Relaxed point defects in Ca6HfO8 (Fm-3m)

Each is one defect in a periodic cell, named by the atoms that it adds and removes. Nearby atoms may have rearranged, and its site needn't be the most stable one. Unless it was free, the lattice is the bulk crystal's, which may come from another functional.

Na in place of one Hf atom (Ca24Hf3NaO32, charge -3), relaxed in r2SCAN:
60
Lattice="0 9.5289 0 -9.5289 0 0 0 0 9.5289" pbc="T T T"
Ca -7.206 2.322 0
O -4.768 4.764 2.092
Ca -7.208 0.002 2.32
Ca -2.326 0 2.319
Ca -0.002 2.324 2.319
Ca -0.001 7.206 2.319
O -0.002 0 2.357
O -7.136 2.397 2.394
Ca -4.767 2.353 2.351
O -2.397 2.395 2.391
Ca -7.179 4.766 2.351
Ca -2.356 4.764 2.35
O -7.135 7.136 2.391
O -2.396 7.134 2.392
Ca -4.765 7.176 2.351
O -4.766 0 2.678
O -0.003 4.764 2.679
O -6.846 -0.001 4.76
Hf -4.765 -0.001 4.76
O -2.685 0.001 4.76
O -4.767 2.098 4.761
Ca -7.179 2.352 4.764
Ca -2.355 2.353 4.761
O -0.003 2.683 4.759
Hf -9.528 4.763 4.76
O -7.43 4.765 4.762
O -2.099 4.765 4.761
O -0.003 6.844 4.761
Ca -7.179 7.176 4.761
Ca -2.355 7.177 4.762
O -4.768 7.429 4.763
O -4.765 0 6.841
O -0.002 4.764 6.841
O -7.136 2.392 7.133
O -2.398 2.394 7.13
O -7.134 7.132 7.131
O -2.394 7.133 7.131
Ca -2.324 0 7.201
Ca -0.002 2.322 7.202
Ca -4.767 2.353 7.173
Ca -7.178 4.762 7.174
Ca -2.355 4.764 7.173
Ca -9.528 7.205 7.203
Ca -4.764 7.175 7.173
Ca -7.207 9.526 7.204
O -0.001 9.528 7.157
O -4.766 4.764 7.427
O -7.158 -0.001 9.526
O -2.363 -0.001 9.524
Na -0.003 0 9.527
Ca -2.323 2.324 9.525
O 0 2.365 9.523
O -4.764 2.683 9.526
O -6.845 4.764 9.526
Hf -4.766 4.764 9.524
O -2.685 4.763 9.526
O -4.766 6.844 9.526
Ca -7.209 7.206 9.526
Ca -2.325 7.205 9.527
O -0.002 7.16 9.526

Na in place of one Hf atom (Ca24Hf3NaO32, charge -1, atomic moments summing to 1.6 μB), relaxed in r2SCAN:
60
Lattice="0 9.5289 0 -9.5289 0 0 0 0 9.5289" pbc="T T T"
O -4.766 4.764 2.091
O -0.003 -0.001 2.327
Ca -7.163 0 2.363
Ca -2.37 0 2.362
O -7.146 2.385 2.383
Ca -4.767 2.372 2.369
O -2.388 2.387 2.383
Ca -0.002 2.368 2.363
Ca -7.156 4.764 2.369
Ca -2.374 4.765 2.37
O -7.145 7.143 2.383
O -2.388 7.143 2.383
Ca -4.766 7.155 2.369
Ca -0.002 7.161 2.362
O -4.765 -0.001 2.674
O 0 4.766 2.673
O -6.854 -0.001 4.762
Hf -4.767 0.001 4.762
O -2.68 -0.001 4.758
O -4.765 2.095 4.76
Ca -7.158 2.371 4.762
Ca -2.373 2.371 4.762
O -0.002 2.677 4.762
O -7.438 4.765 4.76
O -2.098 4.763 4.761
Hf -0.004 4.764 4.761
O 0 6.851 4.759
Ca -7.158 7.157 4.762
Ca -2.372 7.156 4.761
O -4.765 7.435 4.761
O -0.002 4.762 6.848
O -4.766 9.528 6.848
O -7.144 2.386 7.139
O -2.387 2.384 7.141
O -7.146 7.142 7.141
O -2.387 7.143 7.139
O -9.528 -0.001 7.194
Ca -7.163 0 7.16
Ca -2.367 -0.001 7.157
Ca -4.766 2.371 7.152
Ca 0 2.365 7.158
Ca -7.157 4.764 7.152
Ca -2.373 4.763 7.152
Ca -4.766 7.156 7.153
Ca -0.002 7.161 7.159
O -4.765 4.764 7.433
O -7.194 0 9.526
Na -0.001 -0.001 9.526
O 0 2.334 9.524
Ca -7.163 2.366 9.526
Ca -2.369 2.367 9.527
O -4.767 2.677 9.525
O -6.854 4.763 9.525
Hf -4.767 4.764 9.527
O -2.68 4.765 9.525
O -4.764 6.851 9.525
Ca -7.163 7.161 9.527
Ca -2.368 7.161 9.526
O -0.002 7.193 9.527
O -2.335 9.527 9.525

Na in place of one Hf atom (Ca24Hf3NaO32, charge +1, atomic moments summing to 3.3 μB), relaxed in r2SCAN:
60
Lattice="0 9.5289 0 -9.5289 0 0 0 0 9.5289" pbc="T T T"
Ca -2.412 7.116 0.008
O -0.028 7.24 0.024
O -2.29 9.501 0.023
O -4.769 4.759 2.089
O -0.029 9.5 2.28
Ca -7.132 0 2.394
O -7.155 2.376 2.372
Ca -4.767 2.382 2.379
O -2.379 2.375 2.373
Ca -0.002 2.396 2.393
Ca -7.145 4.765 2.379
Ca -2.391 4.76 2.387
Ca -4.773 7.136 2.386
O -2.394 7.138 2.388
Ca -0.014 7.116 2.407
O -7.157 7.153 2.374
Ca -2.413 9.518 2.408
O -0.002 4.756 2.674
O -4.772 9.525 2.674
O -6.856 0.001 4.754
Hf -4.768 0.001 4.763
O -4.761 2.092 4.756
Ca -7.138 2.389 4.757
Ca -2.383 2.381 4.762
O -9.527 2.677 4.754
O -7.441 4.767 4.756
O -2.095 4.759 4.764
Hf -0.004 4.766 4.763
O -0.002 6.854 4.767
Ca -7.146 7.145 4.762
Ca -2.39 7.137 4.767
O -4.769 7.438 4.764
O -2.678 9.525 4.767
O -4.758 0.001 6.85
O -9.527 4.77 6.85
Ca -7.117 0.012 7.114
Ca -2.397 0.001 7.127
Ca -9.52 2.411 7.113
O -7.14 2.391 7.136
Ca -4.762 2.389 7.134
Ca -7.138 4.77 7.134
Ca -2.383 4.765 7.141
Ca -4.767 7.144 7.142
Ca -0.003 7.13 7.128
O -9.501 0.026 7.241
O -2.377 2.376 7.15
O -7.155 7.155 7.151
O -2.379 7.153 7.151
O -4.761 4.767 7.435
O -7.241 0.026 9.498
Na -0.001 -0.001 9.525
O -9.502 2.288 9.497
Ca -7.117 2.411 9.516
Ca -2.398 2.397 9.526
O -4.758 2.677 9.522
O -6.856 4.77 9.522
Hf -4.768 4.766 9.527
O -2.679 4.757 9.527
O -4.772 6.854 9.527
Ca -7.132 7.13 9.527

Na in place of one Hf atom (Ca24Hf3NaO32, atomic moments summing to 0.8 μB), loosely relaxed in r2SCAN:
60
Lattice="0 9.5289 0 -9.5289 0 0 0 0 9.5289" pbc="T T T"
O -2.318 0.009 0.042
Ca -2.358 2.392 0.002
Na -0.007 9.521 0.009
O -4.767 4.769 2.08
Ca -0.008 7.137 2.347
O -0.049 9.523 2.307
Ca -7.164 0.007 2.394
Ca -2.397 0 2.397
O -7.143 2.385 2.376
Ca -4.761 2.383 2.37
O -2.384 2.39 2.382
Ca -0.001 2.381 2.359
Ca -7.154 4.77 2.361
Ca -2.384 4.765 2.378
O -2.388 7.139 2.382
O -7.148 7.157 2.366
Ca -4.764 7.153 2.363
O -4.777 0.003 2.679
O -0.002 4.761 2.665
O -7.429 4.764 4.747
O -6.86 0.001 4.762
Hf -4.768 0 4.763
O -2.682 0.002 4.773
O -4.759 2.092 4.759
Ca -7.141 2.388 4.753
Ca -2.374 2.382 4.76
O -9.521 2.668 4.752
Hf -9.523 4.759 4.751
O -2.087 4.762 4.76
O -9.525 6.844 4.752
Ca -7.151 7.144 4.751
Ca -2.373 7.147 4.757
O -4.765 7.438 4.753
O -9.519 4.754 6.833
O -4.765 9.526 6.853
Ca -9.513 2.396 7.143
O -7.133 2.381 7.129
Ca -4.755 2.381 7.145
O -2.37 2.373 7.144
Ca -7.14 4.763 7.134
Ca -2.365 4.762 7.147
O -7.133 7.146 7.13
Ca -4.757 7.14 7.136
O -2.38 7.147 7.136
Ca -7.125 9.527 7.123
Ca -9.521 7.108 7.15
O -9.51 9.494 7.213
Ca -2.4 9.522 7.15
O -4.751 4.762 7.425
O -7.211 0.041 9.504
O -9.479 2.3 9.499
Ca -7.139 2.418 9.517
O -4.749 2.687 9.521
O -6.833 4.774 9.514
Hf -4.749 4.774 9.519
O -2.662 4.765 9.524
O -4.762 6.863 9.513
Ca -7.162 7.129 9.511
Ca -2.354 7.14 9.526
O -9.513 7.224 9.478
